Relaxed point defects in Rh3ReW2 (Pmma)

Each is one defect in a periodic cell, named by the atoms that it adds and removes. Nearby atoms may have rearranged, and its site needn't be the most stable one. Unless it was free, the lattice is the bulk crystal's, which may come from another functional.

One W vacancy (Re8Rh24W15), relaxed in r2SCAN:
47
Lattice="0 8.1865 -4.8077 0 -8.1865 -4.8077 -8.7873 0 4.8077" pbc="T T T"
Rh -1.095 -2.757 -6.404
Rh -5.5 0.006 -6.371
Rh -1.109 2.74 -6.381
Rh -1.072 0.023 -6.337
W -3.264 -1.369 -5.647
W -3.352 1.391 -5.63
W -1.051 1.396 -4.072
W -1.103 -6.794 -3.962
Re -5.515 -4.095 -4.04
Re -1.101 -4.087 -4.031
W -5.493 -1.375 -3.988
W -1.091 -1.383 -3.972
W -5.488 1.393 -3.962
Re -5.49 4.1 -4.031
Re -1.076 4.092 -4.04
W -1.097 6.812 -3.988
Rh -7.689 0.003 -3.259
Rh -3.324 -5.438 -3.221
Rh -7.689 -2.747 -3.209
Rh -3.299 -2.748 -3.223
Rh -3.277 0.015 -3.245
Rh -7.689 2.749 -3.218
Rh -3.267 2.749 -3.221
Rh -3.291 5.439 -3.223
Rh -5.496 -5.437 -1.597
Rh -5.495 -2.757 -1.596
Rh -1.106 -2.747 -1.601
Rh -1.09 0.006 -1.563
Rh -5.482 2.74 -1.573
Rh -1.094 2.75 -1.597
Rh -5.485 5.439 -1.601
Rh -5.518 0.023 -1.529
W -7.689 -1.35 -0.864
W -7.689 -6.803 -0.844
Re -7.689 -4.091 -0.759
Re -3.281 -4.093 -0.787
W -3.327 -1.369 -0.839
W -3.238 1.391 -0.822
Re -7.689 4.083 -0.796
Re -3.31 4.094 -0.787
W -7.689 6.768 -0.819
W -5.539 1.396 0.736
W -5.499 -1.383 0.835
Rh -7.689 -2.756 1.587
Rh -7.689 0.001 1.567
Rh -3.314 0.015 1.563
Rh -7.689 2.755 1.617

One Re vacancy (Re7Rh24W16), relaxed in r2SCAN:
47
Lattice="0 8.1865 -4.8077 0 -8.1865 -4.8077 -8.7873 0 4.8077" pbc="T T T"
Rh -1.105 -2.754 -6.386
Rh -5.492 0.009 -6.37
Rh -1.098 -0.009 -6.37
Rh -1.096 2.759 -6.383
W -3.331 -1.388 -5.649
W -3.26 1.388 -5.649
Re -5.487 -4.093 -4.072
Re -1.104 4.093 -4.072
W -1.095 -6.808 -3.98
Re -1.079 -4.093 -4.007
W -5.507 -1.399 -3.975
W -1.095 -1.379 -3.98
W -5.495 1.379 -3.98
W -1.083 1.399 -3.975
Re -5.511 4.093 -4.007
W -1.083 6.787 -3.975
Rh -7.689 -0.001 -3.25
Rh -3.295 0 -3.256
Rh -3.322 -5.427 -3.213
Rh -7.689 -2.755 -3.205
Rh -3.322 -2.76 -3.213
Rh -7.689 2.748 -3.225
Rh -3.269 2.76 -3.213
Rh -3.269 5.427 -3.213
Rh -5.486 -5.433 -1.579
Rh -5.486 -2.754 -1.579
Rh -1.096 -2.759 -1.575
Rh -5.492 -0.009 -1.563
Rh -1.098 0.009 -1.563
Rh -5.494 2.759 -1.575
Rh -1.105 2.754 -1.579
Rh -5.494 5.427 -1.575
W -7.689 1.417 -0.859
W -7.689 6.77 -0.859
W -7.689 -6.803 -0.818
Re -7.689 -4.093 -0.781
Re -3.31 -4.093 -0.763
W -7.689 -1.384 -0.818
W -3.26 -1.388 -0.841
W -3.331 1.388 -0.841
Re -3.28 4.093 -0.763
W -5.495 -1.379 0.828
W -5.507 1.399 0.833
Rh -7.689 -2.748 1.583
Rh -7.689 0.001 1.558
Rh -3.295 0 1.552
Rh -7.689 2.755 1.603

One Rh vacancy (Re8Rh23W16), relaxed in r2SCAN:
47
Lattice="0 8.1865 -4.8077 0 -8.1865 -4.8077 -8.7873 0 4.8077" pbc="T T T"
Rh -1.105 -2.755 -6.404
Rh -5.488 0.002 -6.367
Rh -1.095 0.004 -6.373
Rh -1.075 2.76 -6.445
W -3.295 -1.381 -5.637
W -3.296 1.385 -5.633
Re -5.49 -4.1 -4.032
Re -1.085 -4.111 -4.024
W -5.493 -1.386 -3.983
W -1.097 -1.387 -3.977
W -1.097 1.376 -3.984
Re -5.505 4.075 -4.024
Re -1.101 4.087 -4.032
W -1.098 6.8 -3.983
W -1.064 -6.798 -3.943
W -5.527 1.389 -3.943
Rh -3.305 0.007 -3.255
Rh -3.3 -5.431 -3.212
Rh -7.689 -2.776 -3.207
Rh -3.297 -2.757 -3.213
Rh -7.689 -0.004 -3.246
Rh -3.291 2.755 -3.212
Rh -3.294 5.429 -3.213
Rh -5.486 -5.435 -1.596
Rh -5.486 -2.755 -1.596
Rh -1.093 -2.762 -1.597
Rh -5.496 0.004 -1.565
Rh -1.103 0.002 -1.559
Rh -5.515 2.76 -1.637
Rh -1.105 2.752 -1.596
Rh -5.498 5.425 -1.597
W -7.689 1.406 -0.859
W -7.689 -6.801 -0.809
Re -3.304 -4.096 -0.774
W -7.689 -1.385 -0.826
W -3.296 -1.381 -0.829
W -3.295 1.385 -0.825
Re -7.689 4.096 -0.771
Re -3.286 4.09 -0.774
W -7.689 6.811 -0.825
Re -7.689 -4.111 -0.741
W -5.494 -1.387 0.83
W -5.494 1.376 0.823
Rh -7.689 -2.782 1.605
Rh -7.689 0 1.559
Rh -3.285 0.007 1.553
Rh -7.689 2.742 1.593
